Relaxed point defects in GeAs4Te7 (P-3m1)

Each is one defect in a periodic cell, named by the atoms that it adds and removes. Nearby atoms may have rearranged, and its site needn't be the most stable one. Unless it was free, the lattice is the bulk crystal's, which may come from another functional.

Mg in place of one As atom (As27Ge7MgTe49, charge -1), loosely relaxed in r2SCAN+rVV10:
84
Lattice="8.1527 7.0605 0 10.1909 -3.5302 0 -4.0764 0 -23.1764" pbc="T T T"
Ge 4.092 0 -23.169
Ge 6.135 3.503 -23.163
Ge 10.19 3.56 -23.17
Te 6.122 1.133 -21.458
Te 2.047 1.168 -21.461
Te 10.189 1.171 -21.454
Te 4.073 4.701 -21.456
Te 8.141 4.696 -21.473
Te 4.098 -2.353 -21.444
Te -2.059 1.173 -21.432
Mg 6.108 -1.201 -19.581
As 2.022 -1.14 -19.563
As 4.046 2.316 -19.579
As -0.019 2.373 -19.577
As 6.09 5.842 -19.557
As 8.21 2.339 -19.549
As 12.291 2.322 -19.545
Te 2.044 3.474 -18.052
Te -0.036 -0.025 -18.03
Te 4.009 -0.005 -18.046
Te 8.194 0.017 -18.045
Te 14.269 3.437 -18.016
Te 6.116 3.479 -18.031
Te 10.209 3.518 -18.022
Te 8.155 -2.329 -14.987
Te 2.021 1.208 -14.958
Te 6.122 1.192 -14.992
Te 10.224 1.207 -14.967
Te 4.079 4.694 -14.953
Te 8.16 4.729 -14.985
Te 12.244 4.728 -14.99
As 2.026 -1.184 -13.401
As 6.106 -1.183 -13.399
As 10.193 -1.187 -13.396
As 8.143 2.349 -13.406
As 12.204 2.343 -13.397
As 4.07 2.355 -13.391
As 6.101 5.88 -13.405
Te -0.001 0 -11.584
Te 4.076 -0.01 -11.574
Te 8.142 0.006 -11.573
Te 2.038 3.527 -11.576
Te 6.114 3.523 -11.585
Te 10.189 3.532 -11.588
Te 14.275 3.535 -11.578
As 8.148 -2.347 -9.768
As 2.05 1.185 -9.756
As 6.134 1.176 -9.773
As 10.199 1.183 -9.752
As 4.084 4.708 -9.757
As 8.165 4.715 -9.759
As 12.243 4.721 -9.767
Te 6.106 -1.203 -8.18
Te 10.182 -1.19 -8.191
Te 4.068 2.334 -8.188
Te 8.144 2.333 -8.189
Te 12.224 2.332 -8.187
Te 6.112 5.865 -8.193
Te 10.18 5.852 -8.183
Te 0.019 0.038 -5.164
Te 4.084 0.022 -5.164
Te 8.16 0.023 -5.172
Te 12.244 0.039 -5.17
Te 6.117 3.578 -5.164
Te 10.193 3.553 -5.165
Te 14.276 3.56 -5.153
As 8.139 -2.331 -3.584
As 2.025 1.158 -3.593
As 6.117 1.176 -3.598
As 10.197 1.185 -3.614
As 14.258 1.179 -3.601
As 8.135 4.716 -3.601
As 12.226 4.71 -3.593
Te 6.116 -1.17 -1.784
Te 10.194 -1.18 -1.763
Te 12.226 2.348 -1.759
Te 4.091 2.357 -1.76
Te 8.149 2.356 -1.766
Te 16.311 2.364 -1.759
Te 10.19 5.89 -1.769
Ge 4.055 0.002 -0.006
Ge 12.24 -0.004 -0.001
Ge 6.115 3.532 -0.023
Ge 8.148 7.054 -0.006

Sn in place of one Te atom (As28Ge7SnTe48, charge -2), relaxed in r2SCAN+rVV10:
84
Lattice="8.1527 7.0605 0 10.1909 -3.5302 0 -4.0764 0 -23.1764" pbc="T T T"
Te 4.083 -2.356 -21.457
Te 6.112 1.17 -21.473
Te 10.197 1.184 -21.465
Te 8.145 4.695 -21.478
Te -2.025 1.17 -21.441
Te 2.032 1.17 -21.448
Te 4.072 4.698 -21.443
As 2.054 -1.173 -19.614
As 6.107 -1.223 -19.593
As -0.029 2.319 -19.586
As 8.158 2.342 -19.582
As 12.225 2.318 -19.577
As 4.096 2.356 -19.587
As 6.115 5.886 -19.629
Te 4.054 -0.059 -18.041
Te -0.01 -0.034 -18.041
Te 8.135 -0.017 -18.037
Te 2.048 3.503 -18.021
Te 6.117 3.488 -18.027
Te 10.175 3.508 -18.029
Te 14.283 3.498 -18.041
Te 8.191 -2.264 -15.021
Te 2.016 1.207 -14.992
Te 6.055 1.174 -15.004
Te 10.226 1.246 -15.001
Te 4.117 4.719 -15.001
Te 8.151 4.74 -14.963
Te 12.301 4.684 -15.041
As 6.122 -1.176 -13.603
As 12.362 2.456 -13.491
As 10.041 -1.104 -13.424
As 4.093 2.161 -13.391
As 1.865 -1.027 -13.337
As 8.341 2.408 -13.305
As 6.031 5.702 -13.278
Te 0.024 0.039 -11.621
Te 4.066 -0.007 -11.612
Te 8.16 0.025 -11.61
Te 6.105 3.528 -11.622
Te 10.204 3.516 -11.627
Te 14.269 3.531 -11.598
Te 12.247 0.006 -11.509
As 10.185 1.143 -9.917
As 2.103 1.218 -9.915
As 4.077 4.783 -9.898
As 8.179 4.708 -9.816
As 8.101 -2.294 -9.379
As 6.086 1.113 -9.35
As 12.303 4.718 -9.343
Te 10.203 -1.172 -8.158
Te 12.236 2.299 -8.164
Te 8.145 2.37 -8.167
Te 10.174 5.847 -8.158
Te 6.158 5.869 -8.179
Te 4.053 2.362 -8.143
Sn 6.114 -1.196 -7.747
Te 0.022 0.03 -5.182
Te 4.074 0.039 -5.222
Te 8.156 0.04 -5.224
Te 12.235 0.028 -5.179
Te 6.114 3.563 -5.184
Te 10.199 3.553 -5.183
Te 14.29 3.566 -5.247
As 8.129 -2.328 -3.671
As 14.244 1.17 -3.667
As 12.215 4.732 -3.655
As 2.007 1.142 -3.619
As 6.088 1.188 -3.619
As 10.177 1.195 -3.646
As 8.135 4.693 -3.585
Te 6.12 -1.168 -1.778
Te 10.184 -1.168 -1.762
Te 4.087 2.355 -1.756
Te 8.147 2.357 -1.782
Te 12.244 2.363 -1.752
Te 16.316 2.37 -1.76
Te 10.201 5.881 -1.779
Ge 18.323 3.528 -0.06
Ge 4.097 0.008 -0.027
Ge 8.151 -0.016 -0.001
Ge 12.216 0.006 -0.034
Ge 6.099 3.531 -0.032
Ge 10.186 3.516 -0.002
Ge 14.235 3.512 -0.046

Sn in place of one Te atom (As28Ge7SnTe48), relaxed in r2SCAN+rVV10:
84
Lattice="8.1527 7.0605 0 10.1909 -3.5302 0 -4.0764 0 -23.1764" pbc="T T T"
Ge -0.059 -0.09 -23.157
Ge 10.185 3.536 -23.118
Te 4.07 -2.381 -21.473
Te 6.109 1.141 -21.469
Te -2.026 1.164 -21.479
Te 2.034 1.173 -21.463
Te 10.197 1.157 -21.452
Te 4.094 4.684 -21.47
Te 8.156 4.672 -21.484
As 2.048 -1.23 -19.615
As 6.11 -1.206 -19.566
As -0.058 2.277 -19.602
As 4.013 2.31 -19.623
As 8.101 2.292 -19.59
As 12.17 2.276 -19.576
As 6.053 5.832 -19.528
Te 0.004 -0.055 -18.03
Te 4.069 -0.067 -18.045
Te 8.119 -0.03 -18.024
Te 2.024 3.455 -18.027
Te 6.096 3.477 -18.024
Te 10.194 3.479 -18.045
Te 14.287 3.48 -18.009
Te 4.181 -2.349 -15.049
Te 8.216 -2.234 -15.022
Te 2.039 1.226 -14.966
Te 6.072 1.26 -14.998
Te 10.237 1.274 -14.976
Te 4.147 4.762 -14.97
Te 8.181 4.77 -14.953
As 6.149 -1.103 -13.718
As 12.451 2.493 -13.474
As 10.04 -1.014 -13.422
As 4.066 2.173 -13.351
As 1.87 -0.971 -13.307
As 8.351 2.454 -13.297
As 6.076 5.726 -13.256
Te 4.078 0.036 -11.597
Te 0.036 0.051 -11.565
Te 8.181 0.057 -11.597
Te 10.225 3.535 -11.571
Te 14.3 3.543 -11.569
Te 6.131 3.561 -11.586
Te 12.259 0.021 -11.491
As 10.143 1.155 -9.915
As 2.176 1.253 -9.885
As 4.092 4.866 -9.91
As 8.22 4.731 -9.838
As 8.174 -2.288 -9.224
As 6.1 1.149 -9.203
As 12.298 4.721 -9.173
Te 2.028 -1.192 -8.099
Te 10.25 -1.138 -8.084
Te 12.259 2.306 -8.106
Te 4.068 2.386 -8.068
Te 8.179 2.396 -8.126
Te 6.184 5.869 -8.133
Sn 6.151 -1.179 -7.672
Te 4.079 0.007 -5.278
Te 8.121 0.028 -5.273
Te 14.261 3.571 -5.288
Te -0.026 0.013 -5.19
Te 6.102 3.539 -5.165
Te 10.2 3.542 -5.193
Te 12.236 0.006 -5.129
As 8.032 -2.313 -3.77
As 12.232 4.721 -3.762
As 6.095 1.114 -3.698
As 1.871 1.125 -3.603
As 10.272 1.268 -3.604
As 8.06 4.668 -3.562
As 14.233 0.992 -3.523
Te 6.111 -1.185 -1.798
Te 10.191 -1.185 -1.772
Te 4.091 2.334 -1.783
Te 8.149 2.339 -1.78
Te 12.207 2.336 -1.812
Te 16.315 2.353 -1.78
Te 10.206 5.86 -1.773
Ge 12.186 -0.04 -0.062
Ge 6.099 3.546 -0.069
Ge 8.143 7.014 -0.091
Ge 8.079 -0.048 -0.031
Ge 10.15 3.481 -0.015

Cu in place of one As atom (As27CuGe7Te49, charge -2), relaxed in r2SCAN+rVV10:
84
Lattice="8.1527 7.0605 0 10.1909 -3.5302 0 -4.0764 0 -23.1764" pbc="T T T"
Ge -0.108 0.046 -23.116
Ge 6.139 3.415 -23.091
Ge 10.273 3.628 -23.095
Te 4.097 -2.346 -21.463
Te 6.12 1.125 -21.47
Te 2.053 1.165 -21.476
Te 10.185 1.174 -21.484
Te 4.083 4.707 -21.474
Te 8.139 4.702 -21.494
Te -2.068 1.179 -21.445
As 2.042 -1.142 -19.604
As 4.063 2.302 -19.612
As 8.197 2.322 -19.565
As 12.289 2.321 -19.562
As -0.018 2.374 -19.628
As 6.093 5.862 -19.585
Cu 6.101 -1.235 -18.676
Te -0.023 -0.015 -18.073
Te 3.996 0.002 -18.056
Te 8.202 0.007 -18.062
Te 2.053 3.469 -18.084
Te 6.119 3.481 -18.056
Te 14.265 3.394 -18.012
Te 10.205 3.514 -18.047
Te 8.153 -2.33 -14.998
Te 2.022 1.204 -14.978
Te 6.119 1.193 -15
Te 10.223 1.204 -14.984
Te 4.078 4.695 -14.968
Te 8.158 4.729 -14.994
Te 12.239 4.727 -14.997
As 2.024 -1.193 -13.403
As 6.106 -1.189 -13.402
As 10.195 -1.188 -13.414
As 12.204 2.345 -13.411
As 4.07 2.352 -13.405
As 8.141 2.351 -13.413
As 6.098 5.881 -13.41
Te -0.004 0 -11.592
Te 4.073 -0.01 -11.584
Te 8.142 0.006 -11.581
Te 2.038 3.526 -11.582
Te 6.113 3.521 -11.595
Te 10.185 3.531 -11.602
Te 14.273 3.535 -11.591
As 8.143 -2.353 -9.77
As 2.052 1.189 -9.762
As 6.138 1.173 -9.781
As 10.198 1.176 -9.751
As 4.079 4.704 -9.752
As 8.167 4.716 -9.761
As 12.241 4.723 -9.768
Te 6.098 -1.205 -8.182
Te 10.177 -1.19 -8.189
Te 4.064 2.337 -8.187
Te 8.141 2.329 -8.19
Te 12.222 2.334 -8.185
Te 10.182 5.85 -8.181
Te 6.116 5.863 -8.188
Te 0.02 0.045 -5.183
Te 4.079 0.03 -5.18
Te 8.148 0.029 -5.185
Te 12.247 0.043 -5.189
Te 10.197 3.547 -5.175
Te 6.119 3.588 -5.189
Te 14.275 3.556 -5.164
As 8.095 -2.293 -3.59
As 2.023 1.099 -3.59
As 6.15 1.176 -3.606
As 10.264 1.222 -3.616
As 14.239 1.168 -3.603
As 8.121 4.732 -3.607
As 12.229 4.718 -3.594
Te 6.12 -1.168 -1.815
Te 10.187 -1.179 -1.775
Te 12.218 2.347 -1.808
Te 4.093 2.363 -1.771
Te 8.152 2.362 -1.797
Te 16.307 2.366 -1.783
Te 10.191 5.898 -1.803
Ge 6.118 3.537 -0.07
Ge 10.181 -3.522 -0.029
Ge 8.185 -0.004 -0.01
Ge 12.24 -0.004 -0.019

Cu in place of one As atom (As27CuGe7Te49), loosely relaxed in r2SCAN+rVV10:
84
Lattice="8.1527 7.0605 0 10.1909 -3.5302 0 -4.0764 0 -23.1764" pbc="T T T"
Ge -0.072 0.036 -23.14
Ge 6.112 3.469 -23.098
Ge 14.244 3.527 -23.149
Ge 10.203 3.591 -23.094
Te -2.002 1.147 -21.473
Te 2.061 1.156 -21.466
Te 10.191 1.179 -21.451
Te 4.081 4.707 -21.459
Te 8.156 4.693 -21.479
Te 4.192 -2.32 -21.382
Te 6.122 1.083 -21.405
As 8.115 2.328 -19.558
As -0.079 2.352 -19.573
As 12.214 2.369 -19.571
As 6.011 5.871 -19.563
As 1.979 -1.137 -19.51
As 3.985 2.319 -19.513
Cu 5.961 -1.119 -19.434
Te 8.033 -0.078 -18.153
Te 14.24 3.587 -18.127
Te -0.04 -0.028 -18.015
Te 4.009 -0.013 -18.046
Te 2.013 3.491 -18.02
Te 6.098 3.492 -18.01
Te 10.195 3.493 -18.004
Te 4.091 -2.323 -15.004
Te 8.16 -2.323 -15.005
Te 2.027 1.212 -14.991
Te 6.125 1.195 -15.008
Te 10.197 1.195 -15.012
Te 4.087 4.745 -15.014
Te 8.167 4.733 -15
As 12.193 2.371 -13.459
As 2.007 -1.184 -13.403
As 6.098 -1.185 -13.396
As 10.195 -1.178 -13.435
As 4.064 2.362 -13.439
As 8.131 2.369 -13.436
As 6.084 5.906 -13.435
Te 0.007 -0.009 -11.598
Te 4.091 0.004 -11.6
Te 8.156 -0.001 -11.578
Te 2.045 3.527 -11.582
Te 6.123 3.524 -11.601
Te 10.201 3.536 -11.608
Te 14.275 3.534 -11.606
As 8.137 -2.337 -9.782
As 2.046 1.193 -9.777
As 6.142 1.178 -9.791
As 4.084 4.692 -9.754
As 8.161 4.72 -9.757
As 12.232 4.716 -9.765
As 10.208 1.17 -9.74
Te 6.122 -1.204 -8.193
Te 10.198 -1.204 -8.194
Te 4.076 2.326 -8.201
Te 8.152 2.327 -8.186
Te 12.24 2.33 -8.192
Te 6.127 5.857 -8.189
Te 10.201 5.851 -8.19
Te 0.033 0.032 -5.165
Te 4.115 0.031 -5.165
Te 8.196 0.047 -5.171
Te 12.254 0.041 -5.172
Te 6.095 3.597 -5.178
Te 10.216 3.556 -5.192
Te 14.295 3.567 -5.174
As 8.076 -2.303 -3.56
As 1.996 1.162 -3.568
As 6.105 1.217 -3.596
As 10.196 1.191 -3.617
As 14.244 1.218 -3.601
As 8.135 4.783 -3.645
As 12.203 4.77 -3.637
Te 6.141 -1.186 -1.792
Te 10.223 -1.178 -1.77
Te 4.099 2.349 -1.756
Te 16.33 2.364 -1.759
Te 10.2 5.873 -1.786
Te 8.174 2.334 -1.722
Te 12.258 2.353 -1.699
Ge 8.128 0.013 -0.011
Ge 12.194 0.022 -0.001
Ge 6.088 3.522 -0.028

Cu in place of one As atom (As27CuGe7Te49, charge -1, atomic moments summing to 0.7 μB), relaxed in r2SCAN+rVV10:
84
Lattice="8.1527 7.0605 0 10.1909 -3.5302 0 -4.0764 0 -23.1764" pbc="T T T"
Ge 4.082 -0.018 -23.172
Ge 6.115 3.531 -23.169
Ge 10.196 3.52 -23.173
Ge 14.257 3.525 -23.161
Te 4.06 -2.365 -21.441
Te -2.061 1.165 -21.431
Te 2.023 1.176 -21.428
Te 6.097 1.163 -21.423
Te 10.171 1.161 -21.431
Te 4.063 4.7 -21.436
Te 8.136 4.7 -21.44
As 2.033 -1.184 -19.572
As 6.128 -1.193 -19.581
As 0.008 2.327 -19.564
As 4.081 2.314 -19.56
As 6.12 5.85 -19.559
As 8.166 2.333 -19.545
As 12.236 2.331 -19.545
Te -0.008 -0.053 -18.016
Te 4.053 -0.051 -18.009
Te 8.12 -0.049 -18.001
Te 2.008 3.49 -18.004
Te 6.102 3.484 -17.997
Te 10.188 3.5 -17.997
Te 14.242 3.494 -17.998
Te 8.22 -2.355 -14.969
Te 2.079 1.196 -14.988
Te 10.177 1.202 -14.995
Te 4.1 4.747 -14.982
Te 8.197 4.722 -14.961
Te 6.12 1.125 -14.913
Te 4.241 -2.245 -14.794
Cu 6.299 -1.218 -13.491
As 10.232 -1.21 -13.507
As 4.124 2.373 -13.468
As 8.143 2.299 -13.423
As 12.293 2.424 -13.375
As 6.202 5.913 -13.441
As 2.072 -1.239 -13.323
Te 8.02 -0.073 -11.684
Te 14.267 3.608 -11.653
Te -0.009 0.017 -11.578
Te 12.235 0.009 -11.559
Te 6.118 3.535 -11.579
Te 10.185 3.529 -11.606
Te 4.07 0.02 -11.545
As 2.205 1.145 -9.852
As 4.069 4.733 -9.855
As 6.167 1.211 -9.812
As 8.175 4.744 -9.773
As 12.26 4.734 -9.801
As 8.193 -2.329 -9.703
As 10.203 1.099 -9.726
Te 2.045 -1.193 -8.205
Te 6.077 -1.19 -8.188
Te 4.084 2.346 -8.211
Te 8.133 2.342 -8.196
Te 12.193 2.316 -8.225
Te 6.097 5.88 -8.198
Te 10.122 -1.184 -8.14
Te -0.003 0.039 -5.178
Te 4.062 0.034 -5.162
Te 8.125 0.046 -5.173
Te 12.221 0.04 -5.176
Te 6.102 3.568 -5.168
Te 10.176 3.567 -5.17
Te 14.242 3.565 -5.176
As 8.151 -2.332 -3.635
As 2.033 1.186 -3.614
As 6.117 1.179 -3.601
As 10.189 1.19 -3.611
As 14.26 1.192 -3.611
As 8.137 4.703 -3.616
As 12.22 4.718 -3.605
Te 10.168 -1.174 -1.751
Te 8.137 2.36 -1.752
Te 6.097 -1.172 -1.746
Te 4.059 2.364 -1.741
Te 12.211 2.354 -1.748
Te 16.288 2.358 -1.749
Te 10.172 5.892 -1.738
Ge 4.068 -0.007 -0.02
Ge 12.232 -0.013 -0.001
Ge 6.112 3.536 -0.007

Mn in place of one As atom (As27Ge7MnTe49, charge +4, atomic moments summing to 3.7 μB), loosely relaxed in r2SCAN+rVV10:
84
Lattice="8.1527 7.0605 0 10.1909 -3.5302 0 -4.0764 0 -23.1764" pbc="T T T"
Ge -0.005 0.006 -23.159
Ge 4.087 -0.002 -23.173
Ge 8.155 -0.001 -23.155
Ge 6.11 3.529 -23.158
Ge 10.198 3.532 -23.154
Te 4.092 -2.367 -21.446
Te -2.022 1.168 -21.436
Te 2.045 1.159 -21.432
Te 6.13 1.169 -21.438
Te 10.198 1.172 -21.438
Te 4.086 4.693 -21.43
Te 8.151 4.691 -21.436
As 2.062 -1.199 -19.56
As 4.112 2.323 -19.553
As 6.13 5.835 -19.561
As 6.129 -1.216 -19.508
As 0.027 2.301 -19.54
As 8.191 2.319 -19.533
As 12.243 2.319 -19.539
Te 0.021 -0.053 -18
Te 4.095 -0.063 -17.995
Te 8.172 -0.065 -17.978
Te 2.07 3.475 -17.996
Te 6.134 3.469 -17.985
Te 10.226 3.486 -17.979
Te 14.284 3.473 -17.995
Te 2.022 1.193 -15.021
Te 10.192 1.209 -15.024
Te 4.08 4.716 -15.008
Te 8.144 4.726 -15.031
Te 4.181 -2.273 -14.922
Te 8.084 -2.29 -14.922
Te 6.117 1.084 -14.945
As 2.023 -1.146 -13.481
As 8.168 2.36 -13.488
As 10.202 -1.165 -13.44
As 4.048 2.365 -13.446
As 12.231 2.354 -13.443
As 6.106 5.896 -13.441
Mn 6.121 -1.168 -13.301
Te 4.168 -0.074 -11.707
Te 8.065 -0.063 -11.69
Te 14.268 3.617 -11.696
Te 0.013 -0.005 -11.61
Te 2.056 3.533 -11.618
Te 6.112 3.516 -11.589
Te 10.188 3.517 -11.602
As 8.163 -2.379 -9.775
As 6.147 1.165 -9.798
As 10.275 1.294 -9.767
As 8.168 4.695 -9.821
As 12.236 4.725 -9.762
As 1.947 1.196 -9.7
As 4.149 4.598 -9.746
Te 6.129 -1.217 -8.199
Te 10.192 -1.215 -8.19
Te 4.093 2.315 -8.195
Te 8.152 2.309 -8.22
Te 12.222 2.33 -8.199
Te 10.208 5.847 -8.207
Te 6.119 5.852 -8.216
Te -0.01 0.05 -5.175
Te 4.058 0.053 -5.164
Te 8.134 0.055 -5.164
Te 12.213 0.065 -5.167
Te 6.093 3.587 -5.164
Te 10.161 3.583 -5.165
Te 14.241 3.58 -5.158
As 8.137 -2.304 -3.612
As 2.02 1.198 -3.617
As 6.09 1.213 -3.597
As 10.183 1.221 -3.619
As 14.248 1.22 -3.616
As 8.128 4.74 -3.614
As 12.208 4.738 -3.594
Te 6.113 -1.167 -1.733
Te 10.184 -1.167 -1.726
Te 4.071 2.359 -1.721
Te 8.144 2.372 -1.728
Te 12.22 2.367 -1.721
Te 16.296 2.367 -1.714
Te 10.184 5.902 -1.727
Ge 10.196 -3.524 -0.001
Ge 6.116 3.534 -0.008

Mn in place of one As atom (As27Ge7MnTe49, charge +2, atomic moments summing to 2.4 μB), relaxed in r2SCAN+rVV10:
84
Lattice="8.1527 7.0605 0 10.1909 -3.5302 0 -4.0764 0 -23.1764" pbc="T T T"
Ge 4.067 -0.01 -23.156
Ge 2.039 3.529 -23.105
Ge 6.106 3.563 -23.148
Te 4.168 -2.311 -21.357
Te 6.14 1.12 -21.393
Te 2.033 1.161 -21.42
Te 10.206 1.173 -21.412
Te 4.079 4.711 -21.423
Te 8.133 4.695 -21.42
Te -2.084 1.223 -21.349
Mn 6.122 -1.206 -19.747
As -0.006 2.308 -19.556
As 2.048 -1.2 -19.527
As 4.065 2.339 -19.546
As 8.147 2.331 -19.536
As 12.223 2.331 -19.504
As 6.124 5.867 -19.533
Te 4.158 -0.088 -18.118
Te 8.066 -0.089 -18.124
Te 14.271 3.611 -18.079
Te 0.015 -0.032 -17.987
Te 2.06 3.483 -18
Te 6.115 3.502 -17.996
Te 10.189 3.487 -17.975
Te 4.076 -2.321 -15.005
Te 8.156 -2.331 -15.002
Te 2.047 1.196 -14.996
Te 6.109 1.201 -15.005
Te 10.195 1.189 -15.003
Te 4.077 4.738 -15.011
Te 8.151 4.73 -15.004
As 2.028 -1.171 -13.425
As 6.093 -1.185 -13.43
As 10.177 -1.191 -13.418
As 4.071 2.337 -13.416
As 8.139 2.35 -13.443
As 12.206 2.358 -13.432
As 6.078 5.891 -13.441
Te 0.001 0.001 -11.594
Te 4.075 0.002 -11.608
Te 8.157 -0.003 -11.59
Te 2.046 3.535 -11.593
Te 6.122 3.531 -11.589
Te 10.196 3.53 -11.598
Te 14.263 3.534 -11.601
As 8.167 -2.352 -9.774
As 2.049 1.184 -9.775
As 6.141 1.181 -9.783
As 10.207 1.174 -9.789
As 4.098 4.701 -9.774
As 8.164 4.702 -9.768
As 12.241 4.694 -9.75
Te 2.038 -1.193 -8.182
Te 6.119 -1.192 -8.19
Te 10.193 -1.194 -8.197
Te 4.081 2.333 -8.196
Te 8.152 2.324 -8.2
Te 12.23 2.334 -8.196
Te 6.119 5.851 -8.19
Te 0.004 0.038 -5.164
Te 4.071 0.046 -5.164
Te 8.172 0.03 -5.177
Te 12.23 0.056 -5.174
Te 6.09 3.559 -5.156
Te 10.175 3.576 -5.182
Te 14.274 3.574 -5.177
As 12.218 4.734 -3.675
As 8.17 -2.375 -3.625
As 10.139 1.144 -3.601
As 2.031 1.21 -3.577
As 6.106 1.202 -3.575
As 14.245 1.173 -3.614
As 8.147 4.71 -3.617
Te 6.101 -1.167 -1.696
Te 10.195 -1.152 -1.725
Te 8.142 2.341 -1.715
Te 4.087 2.362 -1.736
Te 12.243 2.366 -1.683
Te 16.327 2.366 -1.706
Te 10.18 5.891 -1.737
Ge 4.11 -0.037 -0.041
Ge 12.231 0.012 -0.008
Ge 14.238 3.46 -0.029
Ge 8.147 7.03 -0.002

Mn in place of one As atom (As27Ge7MnTe49, atomic moments summing to 3.8 μB), relaxed in r2SCAN+rVV10:
84
Lattice="8.1527 7.0605 0 10.1909 -3.5302 0 -4.0764 0 -23.1764" pbc="T T T"
Ge 4.082 0.005 -23.174
Ge 8.163 0.012 -23.158
Ge 2.038 3.526 -23.135
Ge 6.114 3.519 -23.117
Te 4.175 -2.309 -21.36
Te -2.053 1.193 -21.402
Te 2.041 1.167 -21.438
Te 6.134 1.151 -21.441
Te 10.199 1.178 -21.443
Te 4.079 4.711 -21.433
Te 8.148 4.705 -21.447
Mn 6.116 -1.226 -19.69
As -0.028 2.317 -19.6
As 4.037 2.326 -19.551
As 8.156 2.342 -19.578
As 2.042 -1.173 -19.547
As 12.26 2.333 -19.492
As 6.085 5.852 -19.529
Te 8.091 -0.054 -18.13
Te 4.091 -0.043 -18.093
Te -0.015 -0.019 -18.015
Te 2.038 3.462 -18.022
Te 6.124 3.485 -18.02
Te 10.186 3.503 -17.997
Te 14.267 3.494 -18.013
Te 8.159 -2.332 -14.993
Te 2.044 1.199 -14.981
Te 6.113 1.199 -14.995
Te 10.2 1.193 -14.994
Te 4.081 4.714 -14.987
Te 8.154 4.735 -14.991
Te 12.237 4.729 -15.001
As 2.021 -1.176 -13.412
As 6.098 -1.189 -13.404
As 10.182 -1.193 -13.413
As 8.138 2.347 -13.427
As 4.073 2.353 -13.407
As 12.207 2.354 -13.43
As 6.086 5.886 -13.418
Te -0.001 -0.004 -11.595
Te 4.08 -0.004 -11.594
Te 8.153 0.004 -11.593
Te 12.229 0 -11.578
Te 6.118 3.528 -11.588
Te 10.191 3.534 -11.597
Te 14.264 3.535 -11.596
As 8.155 -2.346 -9.773
As 2.043 1.192 -9.777
As 6.131 1.182 -9.788
As 10.208 1.186 -9.772
As 4.085 4.706 -9.776
As 8.166 4.714 -9.76
As 12.232 4.711 -9.768
Te 2.035 -1.199 -8.187
Te 6.111 -1.196 -8.193
Te 10.19 -1.19 -8.194
Te 4.073 2.335 -8.203
Te 8.142 2.332 -8.194
Te 12.228 2.336 -8.193
Te 6.111 5.867 -8.195
Te 0.02 0.042 -5.153
Te 4.1 0.046 -5.155
Te 8.183 0.021 -5.168
Te 12.241 0.039 -5.162
Te 10.201 3.573 -5.18
Te 14.283 3.567 -5.156
Te 6.098 3.58 -5.149
As 8.141 -2.378 -3.574
As 10.142 1.142 -3.611
As 2.026 1.166 -3.552
As 6.108 1.191 -3.571
As 14.243 1.165 -3.594
As 8.149 4.716 -3.63
As 12.224 4.736 -3.635
Te 10.188 5.9 -1.754
Te 6.132 -1.167 -1.75
Te 10.207 -1.157 -1.743
Te 4.095 2.364 -1.746
Te 8.16 2.355 -1.736
Te 12.26 2.375 -1.699
Te 16.325 2.366 -1.729
Ge 4.083 -0.018 -0.035
Ge 14.228 3.493 -0.034
Ge 8.148 7.031 -0.002

Mn in place of one As atom (As27Ge7MnTe49, charge -2, atomic moments summing to 3.9 μB), loosely relaxed in r2SCAN+rVV10:
84
Lattice="8.1527 7.0605 0 10.1909 -3.5302 0 -4.0764 0 -23.1764" pbc="T T T"
Ge 6.118 3.504 -23.146
Te 6.129 1.137 -21.453
Te 2.049 1.165 -21.458
Te 10.197 1.175 -21.454
Te 4.081 4.702 -21.454
Te 8.14 4.702 -21.469
Te 4.097 -2.354 -21.444
Te -2.048 1.174 -21.428
As 2.045 -1.166 -19.58
Mn 6.098 -1.222 -19.635
As -0.018 2.349 -19.597
As 4.054 2.317 -19.579
As 8.184 2.324 -19.555
As 6.111 5.857 -19.57
As 12.278 2.328 -19.534
Te 4.037 -0.02 -18.064
Te 8.159 -0.023 -18.075
Te -0.012 -0.025 -18.035
Te 2.052 3.467 -18.037
Te 6.114 3.488 -18.029
Te 10.203 3.502 -18.015
Te 14.271 3.455 -18.028
Te 8.153 -2.325 -14.967
Te 2.032 1.201 -14.958
Te 6.112 1.187 -14.976
Te 10.201 1.197 -14.965
Te 4.075 4.711 -14.958
Te 8.154 4.733 -14.974
Te 12.243 4.73 -14.975
As 2.031 -1.193 -13.399
As 6.11 -1.195 -13.376
As 10.198 -1.209 -13.396
As 4.086 2.342 -13.389
As 8.152 2.331 -13.407
As 12.215 2.339 -13.407
As 6.107 5.874 -13.406
Te 0.002 0.001 -11.587
Te 4.076 -0.002 -11.579
Te 8.147 0.008 -11.577
Te 12.231 0.001 -11.572
Te 6.115 3.528 -11.582
Te 10.189 3.532 -11.586
Te 14.271 3.532 -11.584
As 8.139 -2.334 -9.774
As 2.034 1.195 -9.762
As 6.119 1.189 -9.778
As 10.19 1.196 -9.767
As 4.07 4.719 -9.767
As 8.149 4.723 -9.765
As 12.227 4.727 -9.775
Te 2.039 -1.203 -8.196
Te 6.116 -1.199 -8.19
Te 10.19 -1.191 -8.199
Te 4.076 2.337 -8.195
Te 8.146 2.338 -8.197
Te 12.227 2.34 -8.196
Te 6.12 5.872 -8.202
Te 4.09 0.033 -5.156
Te 8.174 0.035 -5.161
Te 12.247 0.044 -5.157
Te 6.122 3.581 -5.164
Te 10.2 3.56 -5.157
Te 0.017 0.043 -5.149
Te 14.276 3.568 -5.146
As 8.136 -2.321 -3.575
As 2.017 1.148 -3.563
As 6.115 1.19 -3.595
As 10.19 1.18 -3.59
As 14.229 1.174 -3.595
As 8.131 4.712 -3.605
As 12.224 4.72 -3.606
Te 6.126 -1.169 -1.773
Te 10.199 -1.175 -1.756
Te 8.152 2.358 -1.75
Te 10.193 5.896 -1.761
Te 4.094 2.362 -1.75
Te 12.231 2.352 -1.749
Te 16.316 2.37 -1.743
Ge 4.053 -0.01 -0.012
Ge 8.152 -0.003 -0.003
Ge 12.248 0.013 -0.009
Ge 6.108 3.538 -0.003
Ge 14.257 3.544 -0.012
Ge 8.142 7.036 -0.016
